Relaxed structures: amorphous SiO2/HfO2 with an oxide layer of 50% B and 50% W

Each slab has the added oxide between SiO2 below and HfO2 above. Learned potentials melted, quenched and relaxed it. DFT then relaxed only its middle, for up to 12 steps.

A slab (B4Hf24O114Si24W4), relaxed in r2SCAN:
170
Lattice="10.5 0 0 0 10.5 0 0 0 30" pbc="T T F"
O 7.008 1.477 5.428
O 7.602 4.289 5.46
O 7.91 9.407 5.513
O 3.692 1.853 5.628
O 3.615 4.779 5.728
O 8.846 6.849 5.686
O 2.352 7.379 5.803
O 5.194 10.15 5.832
O 0.074 8.82 6.036
O 2.514 9.981 6.13
Si 6.789 10.482 6.072
Si 7.038 2.917 6.197
Si 9.007 8.393 6.239
Si 7.943 5.652 6.333
Si 3.836 0.393 6.382
Si 3.943 3.288 6.382
Si 1.629 8.667 6.524
Si 2.973 6.073 6.551
O 6.534 6.389 6.645
O 5.534 3.272 6.738
O 1.665 5.462 7.302
O 8.116 2.613 7.363
O 2.869 3.189 7.612
O 4.109 6.675 7.557
O 8.678 5.124 7.697
O 6.96 10.434 7.693
O 8.649 8.45 7.837
O 0.127 3.354 7.916
O 3.984 0.674 7.987
Si 5.672 6.67 7.976
Si 1.584 4.051 8.08
Si 9.042 3.619 8.211
O 1.655 8.47 8.15
Si 7.398 9.168 8.613
O 6.181 8.06 8.672
O 5.913 5.393 8.944
Si 4.022 0.341 9.576
O 1.496 4.189 9.675
Si 1.911 8.877 9.733
O 8.715 3.51 9.785
O 2.46 10.421 9.857
O 7.811 9.603 10.078
O 4.695 1.653 10.24
O 3.558 5.442 10.255
O 4.894 9.634 10.268
Si 5.159 5.5 10.383
O 3.026 7.96 10.482
O 0.608 8.712 10.691
Si 2.44 4.506 10.912
O 5.44 6.971 11.019
O 8.811 1.268 11.127
O 5.548 4.108 11.074
Si 4.478 8.298 11.139
Si 8.847 2.877 11.254
Si 4.663 2.781 11.385
O 3.105 3.15 11.501
Si 8.171 10.329 11.458
O 10.212 3.32 11.956
O 1.559 5.09 12.114
O 7.704 3.386 12.256
Si 0.21 8.894 12.262
O 9.206 9.441 12.29
O 6.867 10.385 12.404
O 4.458 8.604 12.737
O 5.303 2.317 12.785
O 1.139 10.173 12.858
Si 0.611 4.141 13.011
O 0.251 7.614 13.205
Si 6.722 2.87 13.414
O 3.84 5.255 13.465
B 6.601 0.431 13.643
O 1.363 2.825 13.727
W 1.062 1.041 14.11
O 7.292 1.53 14.099
O 10.413 5.102 14.063
O 5.805 6.753 14.249
O 6.442 4.09 14.428
O 5.611 10.375 14.367
W 5.303 8.487 14.457
Si 0.132 6.664 14.571
O 10.017 0.984 14.76
W 4.855 5.012 14.81
O 1.523 6.863 15.327
O 2.177 0.613 15.427
O 3.922 3.487 15.428
O 9.268 6.96 15.408
O 6.993 8.662 15.524
O 4.026 8.434 15.569
O 4.473 5.941 16.322
B 4.047 2.722 16.596
W 8.159 7.894 16.696
B 2.261 0.904 16.891
O 9.536 9.017 16.941
O 2.924 2.067 17.095
O 7.193 6.318 17.117
Hf 2.453 6.413 17.064
O 5.216 2.69 17.215
O 1 5.261 17.468
O 1.695 0.062 17.699
O 1.978 7.783 18.339
O 7.357 8.493 18.331
O 3.617 5.21 18.504
Hf 5.657 6.034 18.49
O 9.631 0.491 18.772
O 6.886 0.683 18.79
O 4.66 7.807 18.793
Hf 0.293 9.433 18.786
O 4.379 0.546 18.944
O 9.026 4.407 18.893
O 9.784 7.508 18.905
Hf 5.647 2.241 19.145
O 6.099 4.231 19.195
Hf 0.086 5.589 19.186
Hf 5.763 9.522 19.269
O 1.068 3.837 19.938
O 1.392 1.571 20.059
O 6.96 6.367 20.052
B 0.548 2.596 20.224
Hf 3.05 7.716 20.213
Hf 8.386 0.715 20.255
Hf 3.048 4.519 20.333
O 1.847 9.401 20.26
Hf 2.995 0.554 20.399
Hf 7.837 4.425 20.386
O 1.754 6.139 20.438
Hf 8.367 7.807 20.377
O 7.2 2.449 20.536
O 4.12 2.586 20.615
O 7.11 9.475 20.71
O 9.801 2.433 20.796
O 9.674 9.438 20.767
O 4.311 6.028 20.852
O 9.379 5.978 20.925
O 4.362 9.401 20.858
O 8.408 0.735 22.485
O 3.158 0.753 22.486
O 3.159 4.247 22.479
O 8.408 4.236 22.48
O 8.408 7.739 22.483
O 3.158 7.755 22.482
O 0.437 0.746 22.681
O 5.687 0.744 22.678
O 0.437 4.243 22.681
O 5.687 4.244 22.675
O 0.435 7.748 22.682
O 5.687 7.747 22.677
Hf 4.572 2.494 22.964
Hf 9.823 2.493 22.966
Hf 4.575 5.995 22.96
Hf 9.825 5.992 22.966
Hf 4.571 9.496 22.968
Hf 9.821 9.495 22.969
Hf 1.908 0.748 24.072
Hf 7.157 0.739 24.069
Hf 1.913 4.246 24.067
Hf 7.16 4.238 24.065
Hf 1.91 7.749 24.069
Hf 7.158 7.739 24.068
O 3.205 2.502 24.441
O 8.452 2.487 24.438
O 3.208 5.999 24.433
O 8.457 5.983 24.438
O 3.203 9.5 24.442
O 8.452 9.484 24.444
O 0.762 2.498 24.497
O 6.011 2.492 24.492
O 0.767 5.998 24.492
O 6.014 5.992 24.489
O 0.76 9.501 24.498
O 6.01 9.492 24.496

A slab (B4Hf24O114Si24W4), relaxed in r2SCAN:
170
Lattice="10.5 0 0 0 10.5 0 0 0 30" pbc="T T F"
O 0.666 5.363 5.292
O 9.705 2.914 5.374
O 4.953 0.424 5.732
O 2.442 7.147 5.661
O 10.183 0.298 5.801
O 7.594 1.298 5.812
O 0.193 8.203 5.898
O 2.316 9.972 5.898
Si 10.303 4.247 6.107
O 4.221 5.457 6.14
Si 0.956 6.766 6.115
Si 9.18 1.547 6.15
O 5.508 2.968 6.267
Si 6.073 1.426 6.414
O 6.653 5.391 6.405
O 4.506 8.368 6.36
Si 0.749 9.684 6.364
Si 3.874 9.891 6.435
O 9.153 5.271 6.566
Si 3.725 6.947 6.597
Si 5.353 4.503 6.785
O 0.578 3.699 7.428
Si 7.882 5.614 7.411
O 9.308 1.839 7.749
O 0.909 6.389 7.714
O 6.154 0.969 7.98
O 0.769 9.697 7.997
O 3.804 10.355 7.999
O 7.91 7.113 8.061
O 3.369 6.848 8.194
O 5.13 4.514 8.406
Si 10.492 2.656 8.524
O 7.689 4.542 8.632
Si 4.909 0.551 8.949
O 1.204 1.643 8.902
Si 2.011 6.292 8.9
Si 1 0.086 9.324
Si 6.298 4.731 9.512
O 2.376 4.842 9.543
O 4.306 1.899 9.611
O 9.785 3.416 9.708
Si 7.992 6.941 9.749
O 6.568 6.208 10.14
O 9.275 6 10.229
O 1.414 7.143 10.18
O 5.362 10.083 10.159
O 10.189 0.089 10.293
O 2.23 10.07 10.256
O 8.04 8.335 10.564
O 5.94 3.73 10.707
Si 9.771 4.557 10.831
Si 4.754 2.658 10.97
Si 2.339 4.534 11.151
O 3.396 3.374 11.514
O 0.758 4.354 11.479
Si 1.545 7.032 11.816
Si 5.303 10.435 11.751
Si 10.099 0.469 11.875
O 5.473 1.55 11.919
Si 2.315 9.92 11.878
O 8.698 4.154 11.97
O 2.667 5.868 12.034
O 9.567 1.959 12.115
Si 7.908 8.825 12.117
O 2.049 8.425 12.385
O 6.465 9.523 12.413
O 3.823 10.199 12.368
O 1.115 0.351 12.485
B 8.663 2.905 12.526
O 9.052 9.908 12.492
O 0.164 6.729 12.643
O 8.192 7.557 13.091
O 7.762 2.657 13.495
Si 9.558 7.01 13.792
O 3.759 2.4 14.17
O 9.214 5.693 14.727
O 5.925 0.885 14.925
O 10.146 8.096 14.871
O 9.577 1.408 15.286
Hf 7.694 2.039 15.308
O 6.544 5.838 15.488
W 4.551 1.86 15.564
B 0.212 1.673 15.92
O 5.858 3.044 16.201
O 0.551 3.054 16.179
B 9.759 8.033 16.189
W 8.036 5.684 16.253
O 1.082 0.743 16.366
O 8.221 3.737 16.378
O 8.472 7.506 16.418
O 3.438 0.735 16.541
O 3.366 3.475 16.581
O 5.802 9.612 17.031
B 2.19 0.597 17.16
W 1.799 3.958 17.161
O 1.684 5.732 17.18
O 0.067 8.301 17.225
O 7.688 1.222 17.345
O 7.051 5.347 18.036
Hf 6.897 3.254 18.067
O 9.552 5.637 18.063
W 6.669 10.405 18.245
O 2.106 0.388 18.473
O 5.673 1.651 18.557
Hf 0.523 6.907 18.582
O 1.746 3.398 18.828
O 7.785 9.118 18.845
O 8.427 3.509 19.411
O 5.466 3.759 19.629
O 1.671 8.447 19.553
Hf 8.228 5.673 19.697
O 5.436 10.197 19.789
O 9.476 7.269 20.038
O 8.965 0.551 20.076
O 1.492 5.864 20.156
O 6.463 6.869 20.184
Hf 1.868 0.099 20.406
Hf 5.244 1.838 20.529
Hf 8.909 9.188 20.645
O 3.213 1.635 20.823
O 0.634 1.682 20.775
Hf 1.771 3.38 20.919
Hf 5.331 5.254 20.935
O 4.061 6.896 20.892
Hf 5.394 8.503 20.903
Hf 8.999 2.329 20.961
Hf 2.17 7.427 21.122
O 7.033 1.856 21.245
O 10.452 4.04 21.444
O 7.222 4.784 21.433
O 3.448 9.371 21.398
O 0.3 9.507 21.435
O 3.582 4.297 21.483
O 7.124 9.297 21.527
O 1.853 2.953 23.075
O 5.356 2.95 23.071
O 8.855 2.954 23.07
O 1.862 8.204 23.057
O 5.356 8.202 23.068
O 8.855 8.204 23.061
O 1.859 0.233 23.254
O 5.36 0.229 23.267
O 8.857 0.232 23.261
O 1.861 5.478 23.26
O 5.359 5.478 23.261
O 8.859 5.481 23.258
Hf 7.109 4.364 23.549
Hf 0.108 9.619 23.54
Hf 3.608 9.615 23.546
Hf 0.108 4.366 23.555
Hf 3.609 4.363 23.554
Hf 7.109 9.616 23.551
Hf 1.861 6.955 24.643
Hf 8.86 6.954 24.646
Hf 1.858 1.698 24.655
Hf 5.359 1.701 24.656
Hf 8.859 1.703 24.654
Hf 5.36 6.949 24.651
O 0.102 2.999 25.032
O 3.608 2.995 25.03
O 7.106 2.995 25.025
O 0.11 8.249 25.011
O 3.603 8.247 25.021
O 7.112 8.244 25.023
O 0.111 0.555 25.072
O 3.605 0.552 25.075
O 7.111 0.553 25.082
O 0.11 5.809 25.074
O 3.611 5.804 25.076
O 7.11 5.803 25.074

A slab (B4Hf24O114Si24W4), relaxed in r2SCAN:
170
Lattice="10.5 0 0 0 10.5 0 0 0 30" pbc="T T F"
O 9.567 7.525 5.288
O 6.724 8.22 5.266
O 1.742 6.793 5.744
O 4.538 7.1 5.787
Si 8.147 7.855 6.056
Si 5.357 8.448 6.205
Si 0.199 6.823 6.266
O 7.968 3.675 6.436
O 10.166 5.298 6.516
Si 3.17 6.574 6.516
O 4.016 9.436 6.547
O 6.979 1.038 6.729
O 5.403 3.307 6.716
O 3.407 5.007 6.767
O 8.493 9.266 6.838
O 7.877 6.436 6.9
Si 6.842 2.643 7.064
Si 8.683 5.002 7.122
Si 7.304 10.127 7.549
O 6.141 8.973 7.562
Si 4.506 4.257 7.683
O 0.11 7.643 7.668
O 3.148 7.397 7.92
Si 3.329 9.028 7.995
O 1.824 9.548 8.245
O 5.345 5.358 8.597
O 6.963 2.756 8.674
O 3.683 3.305 8.694
O 8.854 4.557 8.695
Si 0.592 8.653 8.832
O 7.638 0.006 9.076
O 9.391 1.949 9.322
O 4.172 9.455 9.311
O 10.077 9.801 9.315
Si 8.322 3.198 9.436
Si 9.025 0.412 9.778
Si 5.444 6.08 10.082
O 1.104 7.812 10.146
Si 3.178 2.767 10.153
O 1.81 3.62 10.225
O 5.433 7.701 10.203
O 2.76 1.176 10.389
Si 4.835 9.139 10.688
O 4.129 5.616 10.893
O 7.894 3.396 10.972
O 6.743 5.886 11.111
O 6.02 10.126 11.148
O 8.602 0.227 11.335
O 0.537 5.574 11.364
O 4.119 3.033 11.462
Si 1.037 4.054 11.549
Si 1.115 7.057 11.591
O 10.31 3.04 11.726
Si 2.656 0.301 11.777
O 3.651 9.506 11.752
Si 7.364 9.93 12.015
O 7.551 8.326 12.12
O 1.192 10.208 12.138
Si 8.848 3.403 12.273
Si 3.964 6.139 12.437
O 2.535 6.889 12.396
Si 6.737 6.945 12.386
O 0.169 7.877 12.625
O 1.969 3.832 12.841
O 5.165 7.205 12.784
O 8.939 4.875 12.917
O 2.936 1.317 13.016
Si 0.417 9.344 13.275
O 8.423 2.375 13.396
W 3.625 3.047 13.379
O 4.243 4.864 13.412
O 7.033 0.109 13.486
O 9.527 10.032 13.667
O 7.398 6.394 13.769
O 5.234 2.106 13.932
B 8.431 5.561 13.949
Si 5.898 0.755 14.507
Hf 8.789 1.028 14.732
O 1.181 9.204 14.727
O 4.882 10.106 14.946
O 3.017 3.115 15.097
O 8.968 5.381 15.217
O 6.955 1.104 15.734
O 9.329 2.699 15.913
B 4.953 9.056 15.857
O 10.251 0.385 16.131
O 6.905 3.663 16.174
O 3.846 8.369 16.196
O 2.104 5.128 16.343
O 0.963 7.214 16.405
W 0.391 9.014 16.448
O 6.111 8.754 16.578
W 8.504 4.328 16.652
O 9.172 8.549 16.685
B 1.888 6.354 16.938
W 2.727 3.478 17.062
O 4.326 2.654 17.195
O 1.51 2.207 17.294
O 7.571 5.641 17.621
O 5.255 6.151 17.587
Hf 10.008 1.873 17.677
Hf 6.258 2.239 17.663
O 9.987 4.242 17.876
B 6.245 5.381 17.949
Hf 7.604 9.177 17.987
O 1.154 9.429 17.988
O 2.535 6.716 18.081
Hf 4.443 7.897 18.078
O 6.43 0.325 18.181
O 8.115 2.866 18.231
O 8.95 0.302 18.341
O 2.655 4.217 18.697
O 5.962 4.235 18.67
O 3.785 9.744 18.695
O 6.143 8.521 19.238
O 5.472 1.945 19.732
O 9.004 6.032 19.68
O 8.884 8.769 19.668
O 10.11 2.111 19.767
Hf 9.421 4.119 19.95
Hf 5.539 10.377 20.033
Hf 2.438 5.816 20.134
O 3.598 7.503 20.09
Hf 2.379 9.152 20.051
O 1.095 7.437 20.286
Hf 9.324 0.289 20.358
Hf 5.692 3.683 20.562
O 0.612 4.822 20.845
Hf 9.707 7.383 20.755
O 7.598 4.141 20.944
O 4.045 4.745 20.927
O 0.56 9.958 20.909
O 7.422 10.448 20.933
O 3.856 10.113 21.055
O 2.287 0.952 22.588
O 5.799 0.954 22.585
O 9.292 0.959 22.585
O 2.296 6.202 22.581
O 5.79 6.204 22.583
O 9.291 6.207 22.58
O 2.293 3.672 22.776
O 5.792 3.675 22.773
O 9.292 3.679 22.78
O 2.29 8.925 22.778
O 5.791 8.926 22.782
O 9.291 8.93 22.777
Hf 0.543 4.791 23.063
Hf 4.042 4.79 23.064
Hf 7.541 4.793 23.063
Hf 0.541 10.044 23.069
Hf 4.041 10.039 23.068
Hf 7.541 10.045 23.07
Hf 2.291 2.205 24.171
Hf 5.793 2.207 24.168
Hf 9.291 2.206 24.172
Hf 2.29 7.452 24.166
Hf 5.79 7.454 24.169
Hf 9.29 7.457 24.165
O 0.539 0.911 24.546
O 4.044 0.91 24.538
O 7.545 0.912 24.546
O 0.543 6.16 24.535
O 4.042 6.158 24.538
O 7.54 6.161 24.538
O 0.543 3.354 24.595
O 4.042 3.352 24.594
O 7.539 3.355 24.592
O 0.539 8.602 24.593
O 4.038 8.601 24.597
O 7.541 8.603 24.595

A slab (B4Hf24O114Si24W4), relaxed in r2SCAN:
170
Lattice="10.5 0 0 0 10.5 0 0 0 30" pbc="T T F"
O 8.241 4.316 5.33
O 0.232 5.026 5.449
O 5.349 4.508 5.463
O 10.277 2.437 5.851
O 2.716 5.594 5.863
O 0.695 7.567 5.92
Si 9.689 3.949 6.035
Si 6.854 4.629 6.145
O 0.072 10.287 6.098
O 8.18 1.117 6.292
Si 1.188 6.043 6.267
O 2.595 9.152 6.279
Si 3.985 4.705 6.388
O 5.634 1.477 6.512
Si 9.772 1.103 6.65
O 3.477 3.138 6.627
Si 0.996 9.025 6.586
O 6.851 6.189 6.654
O 5.046 8.304 7.091
Si 7.044 1.832 7.207
Si 4.295 1.884 7.324
O 6.988 3.467 7.296
Si 3.743 9.258 7.428
O 3.729 0.395 7.641
O 4.532 5.652 7.639
Si 5.669 6.847 7.594
O 9.613 4.097 7.663
O 0.929 5.877 7.878
O 0.747 9.041 8.197
O 9.845 1.242 8.301
O 7.288 1.22 8.703
O 4.702 2.615 8.708
Si 10.188 5.199 8.701
O 3.22 8.6 8.821
O 8.946 6.193 8.986
O 6.398 7.083 9.019
Si 1.69 8.354 9.386
Si 8.736 1.397 9.461
O 2.94 4.408 9.94
Si 7.675 6.51 9.932
O 1.892 6.852 9.945
Si 3.935 3.122 10.096
O 0.353 4.707 10.07
O 8.864 2.819 10.234
O 9.113 0.172 10.426
Si 1.781 5.363 10.541
O 0.873 8.981 10.622
O 3.046 1.951 10.807
O 7.657 5.144 10.864
O 7.959 7.744 10.948
O 5.065 3.619 11.109
Si 10.371 10.078 11.255
Si 8.381 3.785 11.456
O 0.904 0.691 11.678
Si 2.089 1.667 12.097
O 1.676 5.538 12.147
O 7.266 2.931 12.228
Si 8.755 7.984 12.327
O 9.9 6.863 12.437
Si 5.775 3.409 12.536
O 9.562 9.366 12.457
O 1.23 2.957 12.557
O 9.484 4.022 12.638
Si 0.793 6.472 13.124
O 5.148 2.143 13.317
O 2.866 1.178 13.412
O 5.734 4.751 13.4
Si 10.428 3.005 13.516
O 7.632 8.03 13.526
O 4.108 6.438 13.684
O 1.781 7.618 13.687
O 9.577 1.638 13.79
B 5.242 5.796 14.137
O 0.335 5.654 14.47
Si 3.069 7.258 14.633
B 8.8 1.232 14.838
W 3.942 2.106 14.76
O 2.984 3.634 14.77
O 0.522 3.253 15.034
W 7.394 9.069 15.047
O 5.856 9.87 15.038
O 8.691 10.305 14.957
O 5.838 6.189 15.276
O 8.633 6.102 15.408
O 3.636 8.475 15.43
B 9.87 5.733 15.523
O 8.12 1.925 15.726
O 2.55 6.075 15.74
O 5.282 2.698 15.832
O 3.436 0.859 15.928
W 1.635 4.498 15.971
O 10.484 8.098 16.199
O 7.481 8.226 16.571
O 10.48 5.151 16.663
Hf 7.098 6.081 16.819
Hf 4.239 9.713 16.928
O 7.586 4.22 17.102
Hf 6.75 2.208 17.214
O 2.442 3.916 17.397
O 2.162 9.183 17.544
O 6.1 0.277 17.608
W 0.573 8.438 17.78
O 4.957 8.098 17.962
O 5.359 5.782 18.099
O 8.454 6.343 18.437
B 4.551 6.892 18.404
O 9.928 9.647 18.527
O 5.357 2.972 18.644
O 0.728 6.803 18.576
O 0.052 3.139 18.702
Hf 8.927 4.258 18.74
O 3.948 10.372 18.791
O 7.886 2.527 18.875
Hf 4.014 4.441 19.125
O 3.433 6.487 19.114
Hf 5.803 10.028 19.698
O 7.295 8.565 19.967
O 2.116 1.278 20.171
O 2.242 4.437 20.16
O 7.341 0.692 20.278
Hf 0.961 2.763 20.348
O 7.598 4.687 20.276
Hf 8.961 10.078 20.305
Hf 6.455 2.817 20.392
Hf 1.49 6.381 20.399
Hf 8.167 6.796 20.361
O 1.734 8.365 20.435
Hf 2.866 9.937 20.408
O 10.208 5.157 20.638
O 5.027 1.243 20.813
O 10.018 1.23 20.825
O 4.995 4.422 20.773
O 9.669 8.113 20.815
O 4.607 8.772 20.761
O 3.328 3.022 22.412
O 8.577 3.015 22.412
O 3.327 6.517 22.412
O 8.576 6.519 22.412
O 3.326 10.015 22.41
O 8.576 10.018 22.413
O 0.607 3.016 22.608
O 5.856 3.017 22.61
O 0.605 6.513 22.609
O 5.856 6.518 22.607
O 0.603 10.015 22.608
O 5.856 10.018 22.609
Hf 4.744 1.266 22.893
Hf 9.992 1.267 22.894
Hf 4.742 4.768 22.895
Hf 9.992 4.764 22.895
Hf 4.742 8.268 22.894
Hf 9.991 8.264 22.894
Hf 2.08 3.016 23.998
Hf 7.329 3.016 23.999
Hf 2.079 6.514 23.998
Hf 7.328 6.517 23.997
Hf 2.078 10.014 23.995
Hf 7.33 10.017 23.999
O 0.935 1.266 24.421
O 3.376 1.268 24.363
O 6.184 1.266 24.424
O 8.627 1.27 24.37
O 0.933 4.764 24.425
O 3.376 4.769 24.37
O 6.182 4.768 24.422
O 8.623 4.767 24.367
O 0.935 8.264 24.419
O 3.377 8.266 24.369
O 6.185 8.269 24.421
O 8.627 8.267 24.37

A slab (B4Hf24O114Si24W4), relaxed in r2SCAN:
170
Lattice="10.5 0 0 0 10.5 0 0 0 30" pbc="T T F"
O 6.974 1.133 5.409
O 1.548 0.157 5.633
O 4.211 0.313 5.59
O 9.504 0.503 5.599
O 8.792 3.213 5.599
Si 8.408 1.641 5.998
O 10.424 8.464 6.127
O 9.564 5.928 6.247
Si 5.689 0.572 6.26
Si 2.854 0.858 6.306
Si 0.152 10.073 6.293
O 3.076 2.492 6.38
Si 8.686 4.574 6.544
O 7.142 5.053 6.526
O 6.045 9.573 6.754
Si 9.586 7.378 7.024
O 4.683 4.481 7.143
O 8.088 7.968 7.123
O 5.433 1.809 7.296
Si 4.251 2.934 7.442
O 8.391 1.663 7.633
Si 5.97 5.375 7.59
O 5.741 6.997 7.669
Si 6.633 8.383 7.667
O 2.651 0.529 7.916
O 0.215 10.229 7.928
O 0.504 2.255 7.971
O 9.149 4.119 8.038
Si 9.465 2.589 8.434
Si 1.196 0.878 8.55
O 10.138 7.206 8.558
O 3.826 2.789 8.982
O 6.43 4.784 9.025
O 6.766 9.087 9.109
O 9.379 2.21 9.982
O 8.204 6.388 9.977
Si 9.788 6.594 9.978
O 1.611 0.551 10.11
O 0.122 5.214 10.139
O 4.317 10.053 10.228
Si 7.138 5.261 10.391
Si 5.898 9.588 10.43
Si 3.644 3.159 10.541
O 2.315 4.026 10.817
Si 3.026 0.308 10.935
O 6.817 0.281 11.038
O 7.919 4.027 11.085
O 10.166 7.521 11.241
O 2.24 8.054 11.187
O 3.533 1.78 11.327
O 4.933 3.804 11.305
O 6.075 6.031 11.319
Si 9.034 2.897 11.404
Si 0.918 4.571 11.388
O 5.846 8.514 11.626
O 10.43 3.453 12.023
O 8.452 1.783 12.407
W 1.158 7.619 12.418
O 2.662 10.303 12.446
Si 7.167 0.812 12.522
O 1.158 5.745 12.486
Si 6.089 7.165 12.455
O 5.89 1.716 12.949
W 5.413 3.508 13.123
O 7.488 7.127 13.285
O 0.136 8.963 13.337
O 6.724 4.549 13.366
O 4.902 6.998 13.56
O 7.383 10.156 13.636
O 3.904 4.028 13.924
O 2.378 7.57 13.865
Si 3.086 10.472 13.996
O 4.279 9.416 14.282
O 10.264 0.982 14.423
O 3.46 1.477 14.468
Si 3.862 7.84 14.468
Si 0.28 9.912 14.641
Si 7.608 7.026 14.897
B 6.982 9.874 14.929
O 1.861 10.034 14.943
O 5.732 2.955 15.175
O 7.229 8.589 15.439
O 10.024 3.563 15.634
O 9.051 6.943 15.604
W 4.046 2.752 15.701
O 6.61 6.043 15.663
O 6.45 0.255 15.771
W 10.153 1.923 16.036
O 2.415 3.704 16.027
O 9.996 9.511 15.971
O 3.753 7.595 16.054
O 4.342 4.585 16.766
B 2.931 4.706 16.822
O 1.171 1.525 16.906
O 4.37 1.595 17.041
O 8.738 1.441 17.058
Hf 8.872 8.299 17.072
O 2.242 5.677 17.428
B 4.052 7.709 17.392
Hf 6.062 5.586 17.504
Hf 6.072 0.523 17.719
O 5.27 7.443 17.865
O 7.157 4.121 18.136
O 7.601 9.565 18.146
O 7.896 6.723 18.306
O 3.047 8.086 18.323
O 10.382 8.231 18.443
O 2.99 3.211 18.636
O 10.335 2.912 18.759
Hf 1.375 6.793 18.807
Hf 1.689 1.756 18.939
O 10.064 5.761 18.853
O 6.837 1.78 19.002
B 8.694 5.947 19.109
Hf 8.865 1.448 19.163
O 5.232 9.978 19.185
O 0.096 0.372 19.29
O 5.161 5.091 19.544
O 2.752 0.336 19.759
Hf 6.717 3.712 20.029
Hf 6.908 8.997 20.141
Hf 3.526 9.127 20.11
Hf 3.515 4.147 20.225
O 8.34 5.202 20.205
O 1.722 5.372 20.187
Hf 10.37 4.196 20.257
Hf 10.156 9.214 20.262
O 1.562 8.153 20.532
O 8.403 10.425 20.468
O 1.499 2.797 20.732
O 5.003 2.814 20.749
O 8.646 2.77 20.689
O 8.591 7.925 20.657
O 5.175 8.044 20.759
O 3.328 3.938 22.338
O 6.839 3.935 22.341
O 10.335 3.937 22.341
O 3.331 9.185 22.333
O 6.839 9.185 22.335
O 10.334 9.186 22.334
O 3.33 1.408 22.533
O 6.835 1.408 22.53
O 10.332 1.409 22.536
O 3.334 6.657 22.534
O 6.832 6.656 22.53
O 10.331 6.656 22.534
Hf 1.581 2.524 22.825
Hf 5.082 2.522 22.817
Hf 8.584 2.526 22.823
Hf 1.581 7.771 22.816
Hf 5.083 7.772 22.818
Hf 8.582 7.774 22.816
Hf 3.331 5.186 23.925
Hf 6.832 5.188 23.924
Hf 10.331 5.186 23.927
Hf 3.331 10.433 23.92
Hf 6.834 10.437 23.92
Hf 10.332 10.434 23.921
O 5.083 1.081 24.343
O 8.582 1.083 24.35
O 1.584 3.89 24.301
O 5.079 3.891 24.289
O 8.587 3.891 24.3
O 1.581 6.333 24.348
O 8.578 6.335 24.348
O 1.585 9.137 24.29
O 5.083 9.14 24.289
O 8.585 9.14 24.291
O 1.581 1.079 24.351
O 5.084 6.333 24.351
